Relaxed structures from a DFT study of a free-standing (100) film of 8 cation layers cut from rock salt (Fm-3m) GaN; bare

They can include metastable forms, forms that only their symmetry keeps from distorting, and reference structures, such as a clean host or a free molecule. Many lattices were held, and may come from another functional. Learned potentials proposed many of the starting structures, and made any amorphous part.

A film (8 Ga and 8 N atoms), relaxed in r2SCAN+rVV10:
16
Lattice="2.9824 0 0 0 2.9824 0 0 0 28.8" pbc="T T F"
N 2.978 0.004 7.017
Ga 1.487 1.495 7.072
Ga 2.978 0.004 9.125
N 1.487 1.495 9.138
N 2.979 0.004 11.239
Ga 1.488 1.495 11.242
Ga 2.979 0.005 13.346
N 1.488 1.496 13.347
N 2.98 0.006 15.453
Ga 1.489 1.497 15.454
Ga 2.981 0.006 17.558
N 1.49 1.498 17.561
N 2.981 0.007 19.662
Ga 1.49 1.498 19.675
Ga 2.982 0.007 21.728
N 1.49 1.498 21.783
